Relaxed structures: amorphous SiO2/HfO2 with an oxide layer of 75% Zr and 25% Cs

Each slab has the added oxide between SiO2 below and HfO2 above. Learned potentials melted, quenched and relaxed it. DFT then relaxed only its middle, for up to 12 steps.

A slab (Cs2Hf24O109Si24Zr6), relaxed in r2SCAN:
165
Lattice="10.5 0 0 0 10.5 0 0 0 30" pbc="T T F"
O 3.696 0.195 5.47
O 1.957 2.213 5.508
O 0.95 10.071 5.557
O 6.264 9.827 5.67
O 7.103 7.134 5.843
Si 2.177 0.62 5.93
O 6.562 4.452 5.938
O 9.173 5.46 5.934
O 8.821 9.131 5.853
O 1.336 4.87 6.024
O 0.394 7.495 6.185
Si 5.102 0.3 6.326
O 3.919 3.954 6.282
Si 7.304 8.705 6.298
Si 10.387 9.056 6.341
O 5.554 1.892 6.446
Si 2.313 3.588 6.374
Si 7.601 5.665 6.38
Si 0.138 5.901 6.535
Si 5.445 3.518 6.74
O 2.238 0.575 7.538
O 4.855 10.169 7.811
O 2.057 3.175 7.921
O 6.982 8.707 7.911
O 10.259 9.547 7.883
O 7.612 5.646 8.003
O 0.058 5.784 8.149
O 5.776 3.847 8.33
Si 1.889 1.726 8.606
O 4.657 7.613 8.716
Si 5.565 8.991 8.676
O 0.335 1.472 9.002
O 2.177 6.622 9.02
Si 6.919 4.729 9.134
Si 10.296 10.442 9.212
Si 0.748 6.045 9.554
O 8.139 3.751 9.711
Si 3.465 7.236 9.753
O 2.897 1.696 9.88
O 8.871 10.358 10.016
O 5.926 9.259 10.209
O 0.359 4.617 10.27
O 6.208 5.474 10.375
O 0.873 9.982 10.367
O 0.233 7.206 10.582
O 3.203 8.527 10.696
O 5.295 1.14 10.845
O 4.538 3.616 10.789
Si 9.288 4.305 10.755
O 3.768 6.08 10.806
Si 4.026 2.122 10.952
O 8.65 5.788 11.003
Si 4.915 5.091 11.259
Si 8.608 9.824 11.548
Si 5.75 10.235 11.466
Si 9.518 6.956 11.663
O 8.528 8.225 11.682
Si 0.868 10.459 11.921
O 7.215 10.424 12.131
O 1.14 1.496 12.243
O 9.433 3.599 12.174
Si 3.295 8.736 12.298
O 3.608 2.015 12.503
O 4.684 9.604 12.548
O 9.865 10.217 12.495
O 1.969 9.563 12.718
O 5.006 5.271 12.876
O 1.729 3.87 13.091
O 10.085 6.463 13.101
Si 2.172 2.331 13.191
O 3.313 7.391 13.191
Zr 10.46 4.532 13.722
Si 4.369 6.36 13.954
Cs 6.473 2.765 14.164
O 5.538 7.32 14.476
O 2.271 1.834 14.699
O 9.186 3.503 14.776
O 3.61 5.616 15.18
Cs 0.292 8.685 15.177
O 6.537 10.484 15.417
Zr 5.216 9.015 15.521
O 3.466 9.904 15.693
O 9.53 0.713 15.841
O 0.869 4.419 15.78
Zr 9.966 2.633 16.366
Zr 3.021 1.184 16.454
Zr 2.38 5.267 16.747
Zr 7.877 0.25 16.82
O 4.6 2.229 16.907
O 1.259 1.938 17.134
O 1.51 6.931 17.059
O 8.139 2.362 17.153
O 5.262 8.305 17.279
O 7.997 8.849 17.387
O 10.058 3.57 18.633
O 2.882 3.675 18.554
O 6.66 0.922 18.68
O 3.257 6.151 18.681
O 3.067 1.032 18.757
O 9.977 6.317 18.775
O 2.984 8.752 18.837
O 10.221 8.834 18.788
O 9.94 1.087 18.939
Hf 4.811 2.45 18.936
O 6.523 3.598 18.884
O 6.6 6.584 18.906
Hf 8.436 7.65 18.93
Hf 1.29 7.631 19.024
Hf 4.704 7.576 19
Hf 1.252 2.359 19.14
Hf 8.275 2.489 19.187
Hf 3.036 4.958 20.333
Hf 10.037 5.036 20.315
Hf 6.537 5.1 20.327
O 4.994 9.132 20.285
O 8.176 9.154 20.288
Hf 3.064 10.193 20.307
Hf 10.087 10.186 20.339
Hf 6.564 10.39 20.412
O 4.705 3.872 20.462
O 1.271 3.866 20.56
O 8.328 3.957 20.582
O 1.333 9.131 20.637
O 4.841 1.186 20.71
O 1.343 6.409 20.695
O 1.348 1.121 20.765
O 8.218 1.201 20.841
O 4.774 6.39 20.798
O 8.347 6.446 20.798
O 3.052 0.028 22.45
O 6.561 5.278 22.447
O 10.056 5.277 22.449
O 6.556 0.028 22.45
O 10.055 0.027 22.451
O 3.059 5.278 22.45
O 6.562 2.556 22.647
O 10.059 2.555 22.648
O 3.059 7.807 22.644
O 6.558 7.805 22.642
O 10.059 7.805 22.645
O 3.06 2.555 22.65
Hf 1.308 1.444 22.936
Hf 4.811 1.445 22.935
Hf 8.309 1.443 22.936
Hf 1.309 6.694 22.932
Hf 4.808 6.694 22.93
Hf 8.309 6.693 22.929
Hf 3.06 4.029 24.037
Hf 6.562 4.033 24.035
Hf 10.059 4.029 24.036
Hf 3.058 9.281 24.035
Hf 6.557 9.278 24.034
Hf 10.057 9.28 24.035
O 1.306 0.075 24.409
O 4.806 0.076 24.406
O 8.307 0.076 24.411
O 1.31 5.325 24.405
O 4.811 5.326 24.404
O 8.309 5.329 24.407
O 1.308 2.883 24.464
O 4.813 2.886 24.461
O 8.31 2.886 24.461
O 1.308 8.134 24.457
O 4.809 8.134 24.458
O 8.306 8.135 24.454

A slab (Cs2Hf24O109Si24Zr6), relaxed in r2SCAN:
165
Lattice="10.5 0 0 0 10.5 0 0 0 30" pbc="T T F"
O 8.274 3.358 5.406
O 6.327 1.685 5.487
O 5.627 4.313 5.721
O 10.084 5.055 5.815
O 4.597 10.316 5.847
O 1.891 0.118 5.946
Si 6.782 3.162 5.978
O 0.167 2.249 6.12
O 9.786 10.264 6.247
Si 9.652 3.538 6.262
O 1.067 7.062 6.268
O 9.02 7.674 6.287
O 7.184 9.766 6.349
Si 5.993 0.391 6.415
O 3.271 8.268 6.487
Si 0.534 0.724 6.649
O 3.303 5.57 6.562
Si 10.114 6.482 6.625
Si 3.222 9.884 6.567
Si 8.67 9.215 6.778
Si 4.653 4.762 6.987
Si 2.508 6.942 6.979
O 6.888 3.154 7.606
O 4.352 3.371 7.823
O 9.363 3.619 7.845
O 5.704 0.952 7.939
O 5.41 5.811 7.953
O 3.261 10.345 8.119
O 9.987 6.098 8.217
O 0.81 0.624 8.279
Si 5.638 2.513 8.412
O 8.748 9.251 8.399
O 2.224 7.022 8.572
Si 9.175 4.836 8.884
O 6.569 7.898 8.897
O 7.698 5.417 9.148
Si 2.168 0.381 9.169
Si 6.348 6.304 9.152
Si 7.717 8.9 9.579
O 5.798 2.706 9.984
O 1.833 9.378 9.953
O 2.325 1.638 10.124
Si 2.048 7.733 10.051
O 7.106 10.302 10.171
O 9.848 4.519 10.292
O 5.633 5.994 10.546
O 0.953 6.679 10.727
O 8.504 8.263 10.87
O 3.273 7.553 11.108
Si 0.451 5.218 11.248
O 1.549 4.01 11.397
O 5.282 9.125 11.441
Si 2.252 2.55 11.492
Si 5.36 2.717 11.54
Si 6.396 10.273 11.635
O 3.796 2.876 11.704
O 5.812 1.233 12.102
Si 6.027 5.659 12.07
Si 4.275 8.126 12.237
O 5.935 4.038 12.272
O 7.568 5.927 12.414
Si 8.797 8.894 12.377
O 9.996 9.957 12.427
O 1.753 1.603 12.711
O 10.247 5.463 12.685
O 7.428 9.733 12.766
O 5.065 6.767 12.859
Si 8.89 6.057 13.354
O 9.045 7.687 13.449
O 3.662 9.091 13.38
Zr 10.408 0.845 13.819
O 9.296 2.462 13.953
Zr 3.304 0.547 14.063
O 4.091 2.379 14.373
O 8.637 5.281 14.74
O 1.609 0.31 14.992
O 6.046 3.991 15.109
Zr 7.969 3.348 15.207
O 9.396 0.056 15.267
Si 5.13 2.717 15.586
Cs 6.254 6.92 15.744
O 6.291 1.541 15.77
O 3.99 0.288 15.92
Cs 2.147 5.034 15.928
O 4.33 3.062 16.955
O 8.217 3.103 17.061
O 7.647 9.551 17.124
Zr 2.354 10.461 17.128
O 0.734 9.132 17.207
Zr 5.873 10.435 17.162
Zr 9.637 10.435 17.184
O 0.803 1.38 17.308
O 4.427 8.909 17.328
O 6.029 1.45 18.634
O 2.918 1.296 18.657
O 9.315 1.383 18.776
O 2.507 6.846 18.805
O 6.074 6.913 18.843
O 2.426 3.917 18.864
O 9.508 6.879 18.875
Hf 0.753 2.669 19.003
Hf 4.317 2.857 19.011
O 6.073 4.041 18.967
O 9.68 3.967 18.991
O 2.483 9.37 19.018
Hf 7.819 2.884 19.071
O 9.491 9.35 19.053
O 6.06 9.421 19.138
Hf 0.774 8.047 19.233
Hf 4.276 8.073 19.2
Hf 7.776 8.05 19.323
Hf 2.513 5.391 20.394
Hf 9.579 5.428 20.439
Hf 6.028 5.468 20.422
Hf 2.64 0.239 20.499
Hf 9.48 0.235 20.521
Hf 6.044 0.336 20.538
O 0.829 1.324 20.463
O 4.276 6.558 20.629
O 4.343 1.439 20.665
O 7.743 1.431 20.665
O 0.803 6.579 20.668
O 7.783 6.614 20.72
O 4.248 4.073 20.801
O 7.842 4.102 20.835
O 0.822 4.052 20.909
O 0.766 9.311 20.906
O 4.24 9.337 20.902
O 7.823 9.345 20.946
O 2.542 5.221 22.575
O 6.044 5.225 22.577
O 9.535 5.226 22.577
O 2.542 10.47 22.57
O 6.043 10.474 22.572
O 9.534 10.474 22.572
O 2.546 2.695 22.766
O 6.047 2.697 22.772
O 9.545 2.698 22.77
O 2.545 7.944 22.768
O 6.045 7.947 22.772
O 9.544 7.947 22.77
Hf 0.796 3.81 23.058
Hf 4.296 3.81 23.057
Hf 7.795 3.815 23.061
Hf 0.795 9.058 23.054
Hf 4.297 9.059 23.055
Hf 7.794 9.064 23.058
Hf 2.546 1.223 24.153
Hf 6.046 1.224 24.157
Hf 9.544 1.225 24.156
Hf 2.545 6.473 24.158
Hf 6.046 6.475 24.162
Hf 9.544 6.476 24.161
O 0.794 5.18 24.529
O 4.295 5.179 24.531
O 7.793 5.181 24.539
O 0.793 10.429 24.523
O 4.294 10.429 24.526
O 7.793 10.431 24.534
O 0.797 2.37 24.583
O 4.295 2.37 24.584
O 7.796 2.372 24.584
O 0.796 7.622 24.584
O 4.294 7.622 24.585
O 7.796 7.623 24.586

A slab (Cs2Hf24O109Si24Zr6), relaxed in r2SCAN:
165
Lattice="10.5 0 0 0 10.5 0 0 0 30" pbc="T T F"
O 10.432 10.447 5.309
O 2.629 0.649 5.41
O 0.204 5.222 5.407
O 7.85 9.579 5.432
O 2.8 4.302 5.527
O 0.784 2.546 5.588
O 5.471 4.987 5.639
O 8.093 5.905 5.598
O 6.049 7.687 5.792
O 9.876 7.841 5.761
O 5.212 10.276 5.806
Si 1.084 0.961 5.891
Si 1.238 4.073 5.988
Si 9.383 9.387 6.002
O 4.524 2.376 6.122
Si 6.55 6.152 6.105
Si 9.622 6.257 6.108
Si 4.257 4.004 6.222
Si 6.425 9.243 6.19
Si 4.026 0.804 6.279
O 1.032 0.646 7.478
O 1.184 4.244 7.6
O 9.28 9.691 7.607
O 6.723 6.075 7.7
O 9.85 6.064 7.726
O 3.598 0.367 7.812
O 4.113 4.438 7.779
O 6.734 9.429 7.792
Si 2.177 0.593 8.601
O 7.815 1.216 8.646
Si 0.467 5.274 8.62
Si 8.024 10.09 8.556
O 5.628 2.714 8.926
O 2.209 2.064 9.238
Si 4.706 4.005 9.211
O 1.597 6.209 9.318
Si 6.454 6.345 9.256
O 5.504 7.642 9.524
Si 6.728 1.837 9.723
O 10.287 4.3 9.74
O 1.903 10.081 9.837
O 5.636 5.112 9.864
O 8.174 9.492 10.008
O 5.887 0.584 10.295
O 7.746 6.369 10.252
O 3.604 3.823 10.387
Si 2.711 2.519 10.688
Si 1.904 6.644 10.874
O 7.34 2.663 10.984
Si 4.852 7.789 11.012
O 3.506 6.848 11.061
O 1.05 8.011 11.079
Si 0.231 4.031 11.274
O 4.419 9.298 11.349
Si 1.286 9.624 11.287
O 3.581 1.372 11.396
O 10.262 10.247 11.436
Si 4.84 0.353 11.501
O 1.407 2.938 11.547
Si 8.85 9.481 11.456
O 0.932 5.494 11.645
O 9.042 7.893 11.712
Si 7.666 6.907 11.802
O 6.094 7.344 12.01
O 9.474 3.548 12.132
Si 7.962 2.991 12.476
O 7.736 9.798 12.549
O 2.059 9.889 12.653
O 5.563 0.735 12.883
O 8.254 6.22 13.108
Zr 10.482 6.925 13.209
O 8.067 1.608 13.338
O 1.972 7.019 13.298
Si 7.017 0.376 13.535
O 7.219 3.957 13.503
O 10.393 5.219 14.192
O 0.076 8.582 14.266
Hf 2.311 8.72 14.349
O 4.26 8.564 14.439
Cs 4.379 5.198 14.549
Cs 0.364 1.657 14.786
Zr 8.252 5.105 14.981
O 6.722 10.327 14.988
O 6.597 7.247 15.711
Zr 5.604 8.875 15.879
O 1.834 9.877 15.945
O 9.299 6.77 15.989
Hf 0.681 5.194 16.105
O 1.736 7.032 16.056
O 2.097 3.877 16.163
O 9.445 3.974 16.21
Zr 10.424 8.648 16.366
O 9.217 10.141 16.38
O 7.1 4.893 16.579
Hf 7.694 6.939 17.489
O 3.988 8.656 17.473
O 6.65 9.08 17.708
O 1.442 1.686 17.834
O 6.822 1.702 17.794
O 3.973 1.826 17.752
O 9.302 1.823 17.889
O 3.714 5.268 17.948
Zr 2.651 0.034 18.036
Hf 8.136 3.532 17.971
Hf 8.164 0.14 18.062
Hf 2.719 3.388 18.1
O 0.963 5.448 18.085
O 9.118 8.288 18.146
O 1.194 8.758 18.086
Zr 2.561 7.022 18.157
O 8.729 5.485 18.442
O 6.38 6.804 19.003
O 6.479 3.803 19.172
Hf 5.437 1.835 19.291
Hf 5.324 8.728 19.294
Hf 0.171 1.783 19.428
O 4.289 10.472 19.363
Hf 5.064 5.246 19.567
O 9.512 10.489 19.648
O 9.425 3.45 19.716
Hf 10.261 5.33 19.748
O 3.988 7.188 19.655
Hf 10.403 8.633 19.708
O 1.527 3.443 19.796
O 4.102 3.417 19.803
O 1.64 0.075 19.851
O 6.821 0.138 19.862
O 1.388 7.044 19.904
O 9.353 7.066 20.553
O 5.872 8.659 21.313
O 5.803 5.561 21.456
O 0.569 1.713 21.553
O 5.93 1.846 21.65
O 0.706 5.207 21.586
O 0.661 8.845 21.631
O 3.119 8.811 21.593
O 3.136 1.693 21.738
O 3.196 5.349 21.652
Hf 7.122 0.006 21.886
Hf 2.296 3.557 21.88
O 8.391 5.05 21.942
Hf 2.089 7.012 21.898
Hf 2.007 0.008 21.962
Hf 7.332 6.876 22.069
O 8.367 8.902 22.113
O 8.441 1.417 22.538
Hf 7.243 3.355 23.028
Hf 4.606 8.784 23.007
Hf 9.97 5.235 23.126
Hf 4.725 5.485 23.161
Hf 10.028 8.577 23.164
Hf 4.658 1.598 23.26
Hf 10.203 1.898 23.259
O 3.882 3.562 23.33
O 0.966 3.561 23.405
O 5.954 7.314 23.443
O 0.776 6.987 23.468
O 3.462 7.102 23.497
O 5.901 10.321 23.456
O 8.836 6.928 23.587
O 3.351 10.444 23.569
O 0.374 10.472 23.612
O 6.414 4.84 23.947
O 9.053 3.507 23.968
O 6.183 2.288 24.267

A slab (Cs2Hf24O109Si24Zr6), relaxed in r2SCAN:
165
Lattice="10.5 0 0 0 10.5 0 0 0 30" pbc="T T F"
O 8.019 7.15 5.429
O 6.321 9.27 5.534
O 5.318 6.712 5.681
O 4.869 4.063 5.822
O 8.17 0.663 5.884
Si 6.573 7.713 6.007
O 5.598 1.404 6.056
O 0.346 6.641 6.076
O 3.066 2.214 6.234
Si 6.651 0.181 6.321
O 2.818 5.676 6.327
Si 4.449 5.534 6.421
O 0.367 1.914 6.472
Si 9.285 6.987 6.467
Si 4.62 2.615 6.554
Si 9.27 1.555 6.749
O 8.524 3.012 6.653
O 1.88 10.378 6.799
Si 1.857 1.486 7.031
Si 1.638 6.504 7.078
O 9.398 8.479 7.12
O 8.886 5.684 7.35
O 2.342 7.92 7.398
O 6.735 7.722 7.627
Si 8.494 4.187 7.766
O 6.513 10.289 7.919
O 4.791 5.529 8.017
Si 1.972 9.331 8.033
O 9.37 0.597 8.072
O 4.869 2.918 8.155
Si 9.541 9.507 8.376
O 7.057 4.287 8.466
O 1.124 5.967 8.544
O 2.27 1.735 8.619
Si 6.81 8.898 8.736
O 9.59 3.572 8.794
Si 5.484 4.293 8.811
O 0.569 9.319 8.869
O 3.149 9.835 9.025
O 8.349 9.025 9.354
Si 2.98 0.811 9.731
O 5.898 8.604 10.014
Si 1.266 5.787 10.113
O 5.048 4.195 10.31
Si 9.748 3.657 10.439
O 4.172 1.56 10.565
O 0.762 4.399 10.623
O 1.664 6.978 11.023
O 2.22 0.413 11.09
O 9.685 2.196 11.081
O 8.799 4.702 11.25
O 5.852 6.325 11.326
Si 5.547 7.912 11.465
O 3.932 8.063 11.615
Si 5.341 4.847 11.757
Si 3.632 0.818 11.992
Si 2.524 7.802 12.316
O 6.542 4.008 12.443
O 4.912 10.488 12.41
O 3.92 4.765 12.505
Si 9.287 1.704 12.634
Cs 9.406 8.136 12.556
O 6.455 8.372 12.701
O 1.674 9.113 12.66
O 8.031 0.725 12.752
Si 8.075 4.484 12.778
O 0.104 0.881 13.134
O 2.765 1.117 13.335
O 8.907 3.159 13.348
Si 1.488 0.089 13.502
O 2.558 6.75 13.505
O 7.996 5.776 13.708
Zr 6.454 10.294 13.745
Si 3.555 5.491 13.965
O 4.998 6.067 14.398
O 2.72 4.513 14.894
Zr 6.568 7.238 14.896
O 5.65 1.05 14.968
O 7.92 9.114 15.002
O 1.449 10.018 14.966
O 5.356 8.928 15.194
Cs 7.128 3.678 16.117
Zr 5.12 10.414 16.548
O 0.139 5.657 16.617
O 6.883 6.688 16.653
Zr 1.93 4.874 16.77
O 3.27 0.633 16.896
O 3.218 6.297 16.917
O 10.427 8.501 16.89
Zr 8.689 9.68 16.867
Zr 1.464 9.972 16.944
O 10.201 0.627 16.973
O 7.018 0.476 17.088
O 2.053 3.305 18.185
Hf 10.213 6.853 18.173
O 8.367 8.188 18.299
O 2.233 8.612 18.277
O 5.157 8.119 18.497
O 5.184 2.721 18.563
O 8.539 2.692 18.607
O 8.613 5.617 18.64
O 5.074 0.254 18.715
O 5.165 5.533 18.712
O 1.543 0.552 18.815
O 1.513 5.904 18.794
Hf 6.808 6.771 18.814
Hf 3.495 6.87 18.818
O 8.607 0.131 18.895
Hf 3.404 1.658 18.915
Hf 10.171 1.443 18.983
Hf 6.848 1.497 19.071
O 10.477 8.234 19.893
O 0.026 3.011 20.158
Hf 5.141 4.133 20.178
Hf 8.669 4.215 20.157
Hf 1.624 4.339 20.16
Hf 5.124 9.335 20.205
Hf 1.718 9.405 20.179
Hf 8.69 9.179 20.264
O 3.34 3.019 20.396
O 6.895 8.176 20.379
O 6.88 3.001 20.459
O 3.385 8.23 20.478
O 3.378 0.293 20.581
O 3.392 5.54 20.568
O 6.915 5.508 20.588
O 6.806 0.233 20.659
O 10.35 0.212 20.666
O 10.334 5.436 20.694
O 1.627 4.345 22.3
O 5.122 4.346 22.303
O 8.632 4.349 22.303
O 1.622 9.596 22.295
O 5.132 9.597 22.296
O 8.627 9.598 22.296
O 1.631 1.624 22.484
O 5.125 1.625 22.489
O 8.628 1.624 22.489
O 1.628 6.87 22.493
O 5.127 6.872 22.491
O 8.625 6.873 22.491
Hf 3.377 0.507 22.774
Hf 6.877 0.507 22.777
Hf 10.379 0.505 22.776
Hf 3.377 5.753 22.786
Hf 6.876 5.757 22.783
Hf 10.376 5.754 22.786
Hf 1.629 3.089 23.882
Hf 5.126 3.089 23.884
Hf 8.63 3.09 23.882
Hf 1.627 8.34 23.88
Hf 5.128 8.341 23.88
Hf 8.627 8.344 23.881
O 3.375 9.63 24.242
O 3.377 1.937 24.309
O 6.877 1.943 24.305
O 10.381 1.94 24.302
O 3.373 4.38 24.259
O 6.877 4.383 24.254
O 10.382 4.382 24.26
O 3.379 7.19 24.312
O 6.875 7.193 24.309
O 10.375 7.192 24.308
O 6.879 9.636 24.252
O 10.376 9.634 24.251

A slab (Cs2Hf24O109Si24Zr6), relaxed in r2SCAN:
165
Lattice="10.5 0 0 0 10.5 0 0 0 29" pbc="T T F"
O 5.676 0.878 5.017
O 5.989 3.707 5.15
O 4.788 8.552 5.233
O 7.83 5.786 5.425
O 5.156 6.067 5.78
Si 5.198 10.013 5.837
Si 5.959 2.256 5.9
Si 6.423 5.077 5.926
O -0.001 6.681 5.872
O 2.629 6.923 5.912
Si 4.192 7.309 6.139
O 2.158 2.069 6.294
O 1.403 4.589 6.289
Si 8.938 6.659 6.28
O 8.448 8.192 6.273
O 8.978 0.225 6.508
O 7.445 2.252 6.523
O 3.774 10.405 6.506
Si 1.363 6.176 6.612
O 10.113 2.678 6.815
O 6.44 9.789 6.858
O 4.737 2.256 7
Si 1.163 3.161 6.976
Si 3.377 1.341 7.09
Si 8.837 1.728 7.12
Si 8.029 9.513 7.066
O 6.666 4.734 7.52
O 4.245 7.67 7.737
O 8.926 6.031 7.79
O 1.363 6.406 8.24
O 6.693 7.176 8.361
O 1.645 3.34 8.531
Si 7.486 5.762 8.474
O 2.813 1.052 8.587
O 8.643 1.626 8.728
O 8.263 9.516 8.676
Si 5.213 7.354 8.977
O 0.061 8.484 9.415
O 7.926 4.434 9.511
O 4.724 5.876 9.54
Si 0.613 6.956 9.634
Si 8.713 3.004 9.813
O 4.352 3.125 9.943
O 5.152 8.618 9.897
Si 9.164 9.17 9.937
Si 3.466 1.698 9.999
Si 1.39 3.454 10.101
O 10.274 3.401 10.243
O 9.816 6.116 10.24
O 2.434 4.687 10.498
Si 4.096 4.673 10.464
O 4.26 0.606 10.82
O 2.075 2.146 10.789
O 9.416 10.48 10.847
O 8.385 8.115 10.915
O 8.106 2.307 11.148
O 1.466 7.054 11.068
Si 8.799 6.632 11.431
Zr 5.364 9.539 11.617
Si 8.414 0.849 11.838
O 7.455 5.838 11.798
O 4.878 4.996 11.89
O 7.007 0.079 11.965
O 5.588 7.62 12.321
Cs 1.474 10.205 12.261
Si 5.97 6.099 12.547
Si 0.998 6.516 12.556
O 9.805 6.707 12.741
O 1.32 4.951 12.834
O 4.111 9.723 13.17
O 9.123 1.028 13.255
Cs 5.979 2.673 13.667
O 1.386 7.482 13.773
O 6.143 5.776 14.114
Si 1.337 4.017 14.198
O 2.625 2.981 14.252
O 0.016 3.133 14.309
Zr 10.145 7.644 15.041
Zr 4.563 9.635 15.01
Zr 9.938 1.345 15.109
O 6.506 9.465 15.08
O 1.401 0.8 15.196
O 9.639 9.514 15.161
O 1.511 5.101 15.4
O 4.046 1.035 15.454
Si 2.637 1.828 15.456
O 7.682 4.09 15.815
O 8.313 7.224 15.842
O 3.933 7.967 15.871
Hf 6.689 5.799 16.061
O 8.16 1.036 16.25
O 4.622 5.03 16.333
Zr 2.949 6.212 16.304
Zr 7.886 9.545 16.441
O 0.905 7.532 16.54
O 10.141 2.386 16.945
O 2.518 2.596 16.877
Hf 8.173 3.086 17.466
O 6.022 7.173 17.621
O 9.946 9.691 17.948
O 6.368 9.872 17.919
O 6.19 2.245 18.035
Hf 4.702 3.668 18.047
O 6.628 4.72 17.988
O 2.629 4.845 17.959
O 2.893 9.848 18.03
Hf 1.024 3.395 18.092
O 9.749 4.519 18.069
O 3 7.333 18.099
Hf 1.192 8.648 18.223
Hf 4.708 8.545 18.368
O 8.388 1.818 19.163
O 3.84 2.263 19.194
O 8.256 7.108 19.247
O 1.006 1.78 19.285
Hf 6.551 0.711 19.433
Hf 9.816 0.463 19.52
Hf 6.537 6.121 19.492
O 0.909 7.104 19.472
Hf 2.815 0.697 19.564
Hf 9.695 5.837 19.592
Hf 2.782 5.992 19.62
O 4.609 4.751 19.795
O 4.759 7.328 19.905
O 4.695 10.106 19.934
O 1.163 4.583 20.004
O 1.125 9.828 20.028
O 8.059 4.705 20.137
O 8.079 9.994 20.073
O 2.87 0.579 21.669
O 6.37 0.583 21.67
O 9.863 0.584 21.671
O 2.871 5.829 21.669
O 6.369 5.832 21.668
O 9.862 5.833 21.669
O 2.875 3.303 21.861
O 6.375 3.306 21.866
O 9.874 3.308 21.866
O 2.876 8.554 21.862
O 6.376 8.556 21.867
O 9.873 8.558 21.866
Hf 1.125 4.42 22.153
Hf 4.625 4.421 22.153
Hf 8.123 4.423 22.156
Hf 1.125 9.67 22.154
Hf 4.626 9.67 22.154
Hf 8.123 9.673 22.158
Hf 2.875 1.834 23.253
Hf 6.375 1.835 23.256
Hf 9.874 1.837 23.256
Hf 2.875 7.083 23.252
Hf 6.375 7.083 23.255
Hf 9.874 7.086 23.254
O 1.121 0.541 23.623
O 4.625 0.541 23.626
O 8.12 0.544 23.63
O 1.121 5.791 23.621
O 4.624 5.79 23.625
O 8.12 5.793 23.628
O 1.127 2.982 23.68
O 4.623 2.982 23.68
O 8.126 2.985 23.682
O 1.127 8.231 23.679
O 4.624 8.232 23.68
O 8.126 8.235 23.682
